AgAlSnTe3S (P1)

AgAlSnTe3S was derived from AgAlSnTe4 (I-4; itself a constructed crystal) by replacing 25% of the Te by S in an ordered pattern.

How was it computed?
The DFT code relaxed the cell in r2SCAN, with the DFT code's soft PAW datasets, plane waves to 500 eV, Gaussian smearing of 0.02 eV. That geometry also served for the hybrid HSE06. A copy was also relaxed with PBEsol.

Computing times, on virtual CPUs of a shared AMD EPYC server
Method | k-points | One run
r2SCAN | 6×6×6 | 2.7 min on 2 CPUs
PBEsol | 6×6×6 | 2.6 min on 1 CPU
HSE06 | 3×3×3 | 72 s on 1 CPU
One run is the wall time to compute the 7-atom cell from scratch, at fixed geometry with those k-points, plus any analysis of its bands, orbitals and charges, which differs between methods.

Spin-orbit coupling is left out of the properties listed below, though the crystal holds Te. The formation energy's elemental references include the S8 molecule.

Where are the atoms?
The crystal is triclinic (P1). Its primitive cell in POSCAR format:
AgAlSnTe3S
1.0
-3.0743 3.1187 5.7527
3.1113 -2.9323 5.6741
3.1763 3.0353 -5.655
Al Ag Sn S Te
1 1 1 1 3
Direct
0.2602 0.7584 0.5348
0.0157 0.9909 0.993
0.4891 0.5139 0.9979
0.3723 0.8584 0.9649
0.1006 0.1242 0.5028
0.8903 0.4059 0.0019
0.6219 0.5982 0.5047

What is known of its stability?
At 0 K, r2SCAN finds no imaginary vibration at the zone centre. Its r2SCAN energy of mixing from AgAlSnTe4 and AgAlSnS4 in the I-4 structure is +16 meV/atom.

What does the calculation predict?
Property | Method and value
Band gap (eV) | r2SCAN gives 1.25, HSE06 gives 1.70, PBEsol gives 0.70
Formation energy (eV/atom) | r2SCAN gives −0.417, PBEsol gives −0.296
Volume per atom (Å³) | r2SCAN gives 31.57, PBEsol gives 29.99
Mean static permittivity | r2SCAN gives 11.4
Long-wavelength refractive index | r2SCAN gives 2.93

In r2SCAN the gap is indirect; the conduction edge is mainly Te p and Sn s.